Relaxed structures from a DFT study of S on C's site at the coherent twin boundary on (111) in SiC (F-43m)

They can include metastable forms and reference structures, such as a clean host or a free molecule. Learned potentials proposed many of the starting structures, and made any amorphous part.

A guest at one site (C167SSi168), relaxed in r2SCAN:
336
Lattice="9.2414 -5.3355 0 0 10.671 0 0 0 35.2273" pbc="T T T"
C 4.622 -2.668 1.872
C 7.703 -2.668 1.873
C 0.002 0 1.873
C 3.082 0 1.873
C 6.163 0 1.872
C 1.542 2.668 1.873
C 4.623 2.668 1.873
C 7.703 2.668 1.872
C 0.002 5.335 1.872
C 3.083 5.335 1.872
C 6.163 5.336 1.872
C 1.542 8.003 1.873
Si 6.163 -3.556 2.495
Si 1.542 -0.89 2.493
Si 4.624 -0.889 2.495
Si 7.702 -0.889 2.493
Si 0.001 1.778 2.493
Si 3.084 1.779 2.495
Si 6.163 1.778 2.493
Si 1.544 4.447 2.495
Si 4.623 4.446 2.493
Si 7.704 4.447 2.495
Si 0.003 7.114 2.495
Si 3.082 7.113 2.493
C 6.163 -3.555 4.384
C 1.544 -0.889 4.387
C 4.625 -0.888 4.386
C 7.703 -0.887 4.385
C 0.004 1.78 4.387
C 3.085 1.78 4.386
C 6.167 1.781 4.385
C 1.544 4.447 4.386
C 4.627 4.448 4.385
C 7.705 4.447 4.386
C 0.004 7.113 4.384
C 3.084 7.113 4.385
Si 7.701 -4.444 5.001
Si 3.087 -1.781 5.004
Si 6.164 -1.778 5.006
Si 1.546 0.891 5.002
Si 4.628 0.891 5
Si 7.707 0.891 5.008
Si 0.002 3.561 5.004
Si 3.087 3.56 5
Si 6.167 3.559 5.009
Si 1.544 6.225 5.006
Si 4.626 6.227 5.008
Si 0.003 8.889 5.001
C 7.7 -4.442 6.894
C 6.166 -1.776 6.901
C 1.546 0.891 6.907
C 4.634 0.894 6.894
C 7.707 0.891 6.901
C 0 3.564 6.895
C 3.092 3.564 6.894
C 6.167 3.559 6.902
C 1.546 6.227 6.901
C 4.626 6.227 6.901
C 0.004 8.887 6.894
C 3.088 8.887 6.895
Si 4.63 -2.669 7.53
Si 7.705 -2.664 7.529
Si 3.108 -0.01 7.495
Si 6.172 0.002 7.531
Si 1.547 2.694 7.495
Si 4.63 2.672 7.529
Si 7.705 2.667 7.53
Si 0.005 5.342 7.53
Si 3.088 5.342 7.531
Si 6.163 5.337 7.53
Si 9.227 5.326 7.496
Si 1.547 8.003 7.529
C 4.63 -2.665 9.428
C 7.707 -2.662 9.429
C 3.111 -0.008 9.401
C 6.171 0.005 9.428
C 1.55 2.697 9.401
C 4.633 2.674 9.429
C 7.711 2.67 9.428
C 0.008 5.34 9.428
C 3.091 5.34 9.428
C 6.169 5.341 9.428
C 9.23 5.328 9.402
C 1.549 8.003 9.429
Si 1.549 0.893 9.753
Si 7.697 -4.435 10.053
Si 6.163 -1.77 10.062
Si 9.237 -1.767 10.052
Si 4.644 0.9 10.052
Si 7.709 0.893 10.058
Si 3.103 3.57 10.052
Si 6.177 3.565 10.061
Si 1.55 6.22 10.062
Si 4.629 6.228 10.058
Si 0.008 8.882 10.053
Si 3.089 8.881 10.052
C 6.161 -1.771 11.947
C 9.234 -1.746 11.944
S 1.549 0.893 11.945
C 4.663 0.889 11.945
C 7.708 0.892 11.945
C 9.228 3.532 11.945
C 3.102 3.592 11.945
C 6.175 3.564 11.946
C 1.548 6.219 11.947
C 4.627 6.228 11.945
C 7.674 6.224 11.945
C 3.106 8.868 11.944
Si 6.136 -3.543 12.595
Si 4.631 -0.891 12.594
Si 7.684 -0.867 12.592
Si 6.199 1.794 12.593
Si 7.7 4.444 12.594
Si 1.545 4.454 12.594
Si 4.654 4.469 12.593
Si 0.001 7.084 12.595
Si 3.092 7.086 12.592
Si 8.998 -3.411 12.687
Si 3.34 1.927 12.688
Si 1.546 9.496 12.687
C 6.159 -3.554 14.473
C 9.232 -3.548 14.501
C 4.625 -0.888 14.47
C 7.701 -0.885 14.473
C 3.099 1.788 14.501
C 6.171 1.782 14.473
C 1.544 4.447 14.47
C 7.705 4.447 14.47
C 4.63 4.451 14.473
C 0.003 7.109 14.473
C 3.086 7.109 14.473
C 1.544 9.767 14.501
Si 7.677 -2.653 15.129
Si 3.095 -0.004 15.114
Si 6.165 0.005 15.113
Si 9.24 0 15.11
Si 1.545 2.68 15.114
Si 4.648 2.682 15.129
Si 7.71 2.665 15.11
Si 3.088 5.334 15.113
Si 6.164 5.342 15.11
Si 9.234 5.33 15.117
Si 1.542 7.973 15.129
Si 4.621 8 15.11
C 7.696 -2.666 16.999
C 3.081 -0.002 16.988
C 6.16 0 16.989
C 1.54 2.667 16.988
C 4.626 2.67 16.999
C 7.703 2.668 16.989
C 0 5.332 16.989
C 3.081 5.332 16.989
C 6.163 5.335 16.989
C 1.54 7.996 16.999
C 4.619 8.003 16.989
C 0 10.669 16.989
Si 6.155 -1.776 17.624
Si 9.24 -1.779 17.624
Si 1.539 0.887 17.617
Si 4.623 0.887 17.622
Si 7.7 0.887 17.618
Si 3.081 3.558 17.622
Si 6.166 3.559 17.627
Si 9.24 3.555 17.622
Si 1.541 6.216 17.624
Si 4.619 6.223 17.618
Si 7.7 6.223 17.622
Si 3.081 8.89 17.624
C 6.157 -1.78 19.505
C 9.239 -1.781 19.504
C 1.538 0.887 19.5
C 4.618 0.887 19.504
C 7.699 0.887 19.502
C 3.078 3.554 19.504
C 6.16 3.556 19.506
C 9.239 3.554 19.504
C 1.538 6.22 19.505
C 4.618 6.222 19.502
C 7.699 6.223 19.504
C 3.078 8.89 19.504
Si 9.239 -3.559 20.13
Si 4.616 -0.892 20.133
Si 7.699 -0.892 20.13
Si 3.077 1.776 20.132
Si 6.159 1.777 20.13
Si 9.238 1.775 20.132
Si 1.537 4.442 20.133
Si 4.619 4.444 20.13
Si 7.699 4.444 20.133
Si 3.078 7.111 20.13
Si 6.157 7.112 20.132
Si 1.538 9.779 20.13
C 9.238 -3.56 22.016
C 4.617 -0.892 22.017
C 7.697 -0.892 22.016
C 3.077 1.775 22.016
C 6.157 1.775 22.016
C 9.238 1.775 22.016
C 1.537 4.443 22.017
C 4.617 4.443 22.016
C 7.698 4.443 22.017
C 3.077 7.111 22.016
C 6.157 7.111 22.016
C 1.537 9.779 22.016
Si 7.697 -2.671 22.642
Si 3.077 -0.003 22.642
Si 6.157 -0.003 22.643
Si 9.238 -0.003 22.642
Si 1.537 2.664 22.642
Si 4.617 2.664 22.641
Si 7.698 2.665 22.642
Si 3.077 5.332 22.643
Si 6.157 5.333 22.642
Si 9.238 5.333 22.643
Si 1.536 8 22.642
Si 4.617 8 22.642
C 7.698 -2.671 24.528
C 3.077 -0.003 24.528
C 6.157 -0.003 24.528
C 9.238 -0.003 24.528
C 1.537 2.664 24.528
C 4.617 2.665 24.528
C 7.697 2.665 24.528
C 3.077 5.332 24.528
C 6.157 5.332 24.528
C 9.238 5.332 24.528
C 1.537 8 24.528
C 4.617 8 24.528
Si 6.157 -1.782 25.158
Si 9.238 -1.782 25.158
Si 1.537 0.886 25.159
Si 4.617 0.886 25.158
Si 7.698 0.886 25.158
Si 3.077 3.554 25.158
Si 6.157 3.554 25.158
Si 9.238 3.554 25.158
Si 1.537 6.222 25.158
Si 4.617 6.222 25.158
Si 7.698 6.222 25.158
Si 3.077 8.889 25.158
C 6.158 -1.781 27.05
C 9.239 -1.781 27.05
C 1.538 0.886 27.051
C 4.618 0.886 27.05
C 7.698 0.886 27.05
C 3.078 3.554 27.05
C 6.158 3.554 27.05
C 9.239 3.554 27.05
C 1.537 6.222 27.05
C 4.618 6.222 27.05
C 7.698 6.222 27.05
C 3.078 8.89 27.05
Si 7.699 -2.67 27.674
Si 3.078 -0.003 27.674
Si 6.158 -0.003 27.674
Si 9.239 -0.003 27.674
Si 1.538 2.665 27.674
Si 4.618 2.665 27.674
Si 7.698 2.665 27.674
Si 3.078 5.333 27.674
Si 6.158 5.333 27.674
Si 9.239 5.333 27.674
Si 1.538 8.001 27.674
Si 4.618 8 27.674
C 7.699 -2.67 29.561
C 3.078 -0.003 29.561
C 6.159 -0.002 29.561
C 9.239 -0.003 29.561
C 1.538 2.665 29.561
C 4.619 2.665 29.561
C 7.699 2.665 29.561
C 3.078 5.333 29.561
C 6.159 5.333 29.561
C 9.239 5.333 29.561
C 1.538 8.001 29.561
C 4.619 8.001 29.561
Si 9.239 -3.559 30.187
Si 4.619 -0.892 30.187
Si 7.699 -0.892 30.187
Si 3.079 1.776 30.187
Si 6.159 1.776 30.187
Si 9.24 1.776 30.187
Si 1.539 4.444 30.187
Si 4.619 4.444 30.187
Si 7.699 4.444 30.187
Si 3.078 7.112 30.187
Si 6.159 7.112 30.187
Si 1.538 9.779 30.187
C 9.24 -3.559 32.074
C 4.62 -0.891 32.074
C 7.7 -0.891 32.074
C 3.08 1.777 32.074
C 6.16 1.777 32.074
C 1.539 4.444 32.074
C 4.62 4.444 32.074
C 7.7 4.444 32.074
C -0.001 7.112 32.074
C 3.079 7.112 32.074
C 6.16 7.112 32.074
C 1.539 9.78 32.074
Si 6.16 -1.781 32.699
Si 1.54 0.888 32.699
Si 4.619 0.887 32.699
Si 7.701 0.888 32.699
Si 0 3.555 32.699
Si 3.079 3.555 32.699
Si 6.161 3.555 32.699
Si 9.24 3.555 32.699
Si 1.539 6.223 32.699
Si 4.62 6.223 32.699
Si 7.7 6.223 32.699
Si 3.08 8.891 32.699
C 7.701 -4.447 34.587
C 3.081 -1.78 34.587
C 6.161 -1.78 34.587
C 1.541 0.888 34.587
C 4.621 0.888 34.587
C 7.702 0.888 34.587
C 0 3.556 34.587
C 3.081 3.556 34.587
C 6.161 3.556 34.587
C 1.54 6.224 34.587
C 4.621 6.224 34.587
C 0 8.891 34.587
Si 7.703 -2.668 35.211
Si 0.001 -0.001 35.211
Si 3.08 -0.001 35.21
Si 6.162 0 35.211
Si 1.54 2.666 35.21
Si 4.622 2.667 35.211
Si 7.701 2.666 35.21
Si 0 5.334 35.21
Si 3.082 5.335 35.211
Si 6.161 5.334 35.21
Si 1.542 8.003 35.211
Si 4.62 8.002 35.21

A guest at one site (C167SSi168), relaxed in r2SCAN:
336
Lattice="9.2414 -5.3355 0 0 10.671 0 0 0 35.2273" pbc="T T T"
C 3.077 -0.024 1.847
C 1.516 2.679 1.847
C 4.638 2.679 1.848
C 7.697 -2.668 1.872
C 6.161 -0.002 1.874
C 9.239 0 1.873
C 7.699 2.667 1.873
C 3.078 5.339 1.874
C 6.158 5.336 1.873
C 9.235 5.333 1.874
C 1.536 8.002 1.872
C 4.618 8.003 1.873
Si 3.079 1.779 2.197
Si 6.161 -3.555 2.494
Si 9.223 -3.564 2.488
Si 4.632 -0.896 2.493
Si 7.705 -0.895 2.498
Si 6.169 1.772 2.489
Si 7.693 4.443 2.502
Si 1.539 4.461 2.493
Si 4.618 4.459 2.489
Si 0 7.115 2.494
Si 3.076 7.122 2.498
Si 1.524 9.772 2.488
C 6.161 -3.555 4.39
C 9.208 -3.552 4.391
C 4.636 -0.917 4.392
C 7.709 -0.891 4.394
S 3.08 1.779 4.394
C 6.196 1.784 4.392
C 7.696 4.444 4.394
C 1.522 4.475 4.392
C 4.642 4.477 4.392
C 0.001 7.116 4.39
C 3.081 7.123 4.394
C 1.526 9.752 4.391
Si 6.186 -1.797 5.025
Si 9.239 -1.772 5.029
Si 7.735 0.88 5.031
Si 9.216 3.538 5.026
Si 6.171 3.564 5.03
Si 7.671 6.214 5.026
Si 1.536 6.257 5.025
Si 4.629 6.26 5.031
Si 3.084 8.889 5.029
Si 1.293 0.748 5.124
Si 4.869 0.749 5.121
Si 3.082 3.844 5.121
C 7.7 -4.445 6.918
C 3.084 -1.775 6.916
C 6.17 -1.779 6.918
C 1.53 0.884 6.945
C 4.64 0.885 6.945
C 7.711 0.89 6.919
C 0.003 3.561 6.916
C 3.085 3.578 6.945
C 6.165 3.561 6.916
C 1.544 6.235 6.917
C 4.626 6.235 6.919
C 0 8.892 6.918
Si 4.63 -2.662 7.553
Si 7.705 -2.669 7.555
Si 3.085 -0.009 7.556
Si 6.192 -0.011 7.574
Si 1.534 2.678 7.556
Si 4.637 2.679 7.559
Si 7.706 2.666 7.553
Si 0.009 5.342 7.553
Si 6.161 5.343 7.553
Si 9.221 5.325 7.574
Si 3.086 5.37 7.574
Si 1.54 8.009 7.555
C 4.628 -2.66 9.445
C 7.709 -2.664 9.446
C 3.088 0.005 9.442
C 1.547 2.673 9.442
C 4.627 2.673 9.443
C 7.706 2.671 9.445
C 0.009 5.34 9.445
C 6.166 5.34 9.445
C 1.546 8.01 9.446
C 0.001 0.002 9.454
C 6.173 0.002 9.455
C 3.087 5.347 9.454
Si 7.704 -4.441 10.077
Si 3.087 -1.774 10.074
Si 6.169 -1.777 10.077
Si 1.545 0.893 10.073
Si 4.628 0.893 10.073
Si 7.711 0.894 10.077
Si 0.006 3.562 10.074
Si 3.087 3.563 10.073
Si 6.168 3.562 10.074
Si 1.545 6.233 10.077
Si 4.629 6.233 10.077
Si 0.004 8.894 10.077
C 7.704 -4.443 11.96
C 3.085 -1.774 11.957
C 6.165 -1.776 11.96
C 1.544 0.893 11.955
C 4.625 0.893 11.956
C 7.707 0.893 11.959
C 0.005 3.56 11.957
C 3.084 3.561 11.956
C 6.165 3.56 11.957
C 1.544 6.229 11.96
C 4.625 6.23 11.959
C 0.003 8.895 11.96
Si 6.165 -3.554 12.59
Si 1.544 -0.886 12.586
Si 4.625 -0.886 12.587
Si 7.706 -0.886 12.587
Si 0.004 1.782 12.586
Si 3.084 1.782 12.586
Si 6.165 1.782 12.586
Si 7.704 4.449 12.588
Si 1.544 4.45 12.587
Si 4.625 4.45 12.586
Si 0.004 7.117 12.59
Si 3.085 7.118 12.587
C 6.163 -3.554 14.472
C 1.543 -0.886 14.47
C 4.623 -0.886 14.47
C 7.704 -0.886 14.471
C 0.003 1.781 14.47
C 3.083 1.781 14.469
C 6.163 1.781 14.47
C 1.543 4.449 14.47
C 4.623 4.449 14.47
C 7.703 4.449 14.471
C 0.003 7.117 14.472
C 3.083 7.117 14.471
Si 4.623 -2.665 15.1
Si 7.703 -2.665 15.1
Si 0.002 0.003 15.099
Si 3.083 0.003 15.099
Si 6.163 0.003 15.099
Si 1.543 2.671 15.099
Si 4.623 2.67 15.099
Si 7.703 2.671 15.1
Si 0.003 5.338 15.1
Si 3.082 5.338 15.099
Si 6.163 5.338 15.1
Si 1.542 8.006 15.1
C 4.621 -2.666 16.983
C 7.702 -2.666 16.983
C 0.001 0.002 16.983
C 3.081 0.002 16.983
C 6.162 0.002 16.983
C 1.541 2.67 16.983
C 4.621 2.67 16.983
C 7.701 2.67 16.983
C 0.001 5.337 16.983
C 3.081 5.338 16.983
C 6.161 5.337 16.983
C 1.541 8.006 16.983
Si 7.702 -4.444 17.611
Si 3.081 -1.776 17.612
Si 6.161 -1.776 17.611
Si 1.54 0.891 17.611
Si 4.621 0.891 17.611
Si 7.701 0.891 17.612
Si 0 3.559 17.612
Si 3.081 3.559 17.611
Si 6.161 3.559 17.612
Si 1.541 6.227 17.611
Si 4.621 6.227 17.612
Si 0 8.895 17.611
C 7.7 -4.445 19.496
C 3.079 -1.777 19.496
C 6.16 -1.777 19.496
C 9.24 -1.777 19.496
C 1.539 0.891 19.495
C 4.62 0.89 19.495
C 7.7 0.89 19.496
C 3.079 3.558 19.495
C 6.16 3.558 19.496
C 9.24 3.558 19.496
C 1.539 6.226 19.496
C 4.62 6.226 19.496
Si 6.159 -3.556 20.124
Si 9.24 -3.556 20.124
Si 1.539 -0.888 20.124
Si 4.619 -0.888 20.124
Si 7.7 -0.888 20.124
Si 3.079 1.78 20.124
Si 6.16 1.78 20.124
Si 9.24 1.78 20.124
Si 1.539 4.447 20.124
Si 4.619 4.447 20.124
Si 7.7 4.447 20.124
Si 3.079 7.115 20.124
C 6.158 -3.557 22.008
C 9.239 -3.557 22.008
C 4.618 -0.889 22.008
C 7.699 -0.889 22.008
C 3.078 1.779 22.008
C 6.158 1.779 22.008
C 9.239 1.779 22.008
C 1.538 4.447 22.008
C 4.618 4.447 22.008
C 7.698 4.447 22.008
C 3.078 7.115 22.008
C 1.538 9.782 22.008
Si 7.698 -2.667 22.636
Si 3.078 0 22.636
Si 6.158 0 22.636
Si 9.238 0 22.636
Si 1.537 2.668 22.636
Si 4.618 2.668 22.636
Si 7.698 2.668 22.636
Si 3.078 5.336 22.636
Si 6.158 5.336 22.636
Si 9.238 5.336 22.636
Si 1.537 8.004 22.636
Si 4.618 8.004 22.636
C 7.697 -2.668 24.52
C 3.076 0 24.519
C 6.157 0 24.52
C 9.237 0 24.52
C 1.536 2.667 24.519
C 4.617 2.667 24.52
C 7.697 2.667 24.52
C 3.076 5.335 24.52
C 6.157 5.335 24.52
C 9.237 5.335 24.519
C 1.536 8.003 24.52
C 4.617 8.003 24.52
Si 6.157 -1.779 25.153
Si 9.237 -1.779 25.153
Si 1.536 0.889 25.152
Si 4.616 0.889 25.152
Si 7.697 0.889 25.152
Si 3.076 3.556 25.152
Si 6.157 3.557 25.153
Si 9.237 3.557 25.153
Si 1.536 6.224 25.153
Si 4.616 6.224 25.152
Si 7.697 6.224 25.153
Si 3.076 8.892 25.153
C 6.155 -1.78 27.042
C 9.236 -1.78 27.042
C 1.535 0.888 27.042
C 4.615 0.888 27.042
C 7.696 0.888 27.042
C 3.075 3.556 27.042
C 6.156 3.556 27.042
C 9.236 3.556 27.042
C 1.535 6.223 27.042
C 4.615 6.223 27.042
C 7.696 6.224 27.042
C 3.075 8.891 27.042
Si 7.695 -2.669 27.669
Si 3.075 -0.001 27.668
Si 6.155 -0.001 27.668
Si 9.235 -0.001 27.669
Si 1.535 2.666 27.668
Si 4.615 2.667 27.668
Si 7.696 2.666 27.669
Si 3.075 5.334 27.668
Si 6.155 5.334 27.669
Si 9.236 5.334 27.668
Si 1.535 8.002 27.669
Si 4.615 8.002 27.669
C 7.694 -2.669 29.553
C 3.074 -0.002 29.553
C 6.154 -0.001 29.552
C 9.234 -0.002 29.553
C 1.534 2.666 29.553
C 4.614 2.666 29.552
C 7.695 2.666 29.553
C 3.074 5.333 29.552
C 6.155 5.334 29.553
C 9.236 5.334 29.552
C 1.534 8.001 29.553
C 4.614 8.001 29.553
Si 9.234 -3.559 30.179
Si 4.614 -0.892 30.18
Si 7.693 -0.891 30.18
Si 3.075 1.777 30.179
Si 6.154 1.777 30.18
Si 9.236 1.777 30.182
Si 1.533 4.445 30.18
Si 4.615 4.444 30.18
Si 7.696 4.445 30.18
Si 3.073 7.111 30.18
Si 6.155 7.112 30.182
Si 1.533 9.779 30.179
C 9.233 -3.558 32.065
C 4.614 -0.893 32.065
C 7.692 -0.89 32.065
C 3.074 1.777 32.066
C 6.155 1.778 32.066
C 9.235 1.777 32.068
C 1.532 4.445 32.065
C 4.616 4.444 32.066
C 7.698 4.446 32.065
C 3.074 7.109 32.065
C 6.155 7.112 32.068
C 1.534 9.778 32.065
Si 6.153 -1.78 32.693
Si 9.232 -1.777 32.686
Si 1.532 0.886 32.686
Si 4.616 0.885 32.686
Si 7.695 0.888 32.694
Si 3.073 3.557 32.686
Si 6.16 3.558 32.686
Si 9.234 3.555 32.693
Si 1.533 6.221 32.693
Si 4.615 6.223 32.694
Si 7.694 6.222 32.693
Si 3.075 8.886 32.686
C 6.154 -1.78 34.583
C 9.226 -1.775 34.573
C 1.532 0.886 34.576
C 4.618 0.886 34.577
C 7.695 0.889 34.583
C 3.075 3.559 34.577
C 6.165 3.561 34.574
C 9.237 3.556 34.583
C 1.534 6.222 34.583
C 4.616 6.222 34.583
C 7.696 6.224 34.583
C 3.075 8.88 34.573
Si 7.693 -2.669 35.208
Si 3.073 -0.018 35.17
Si 6.161 -0.002 35.205
Si 9.233 0.002 35.206
Si 1.52 2.673 35.169
Si 4.631 2.675 35.173
Si 7.699 2.664 35.206
Si 3.078 5.339 35.205
Si 6.155 5.338 35.206
Si 9.235 5.334 35.205
Si 1.534 8 35.208
Si 4.617 7.997 35.206
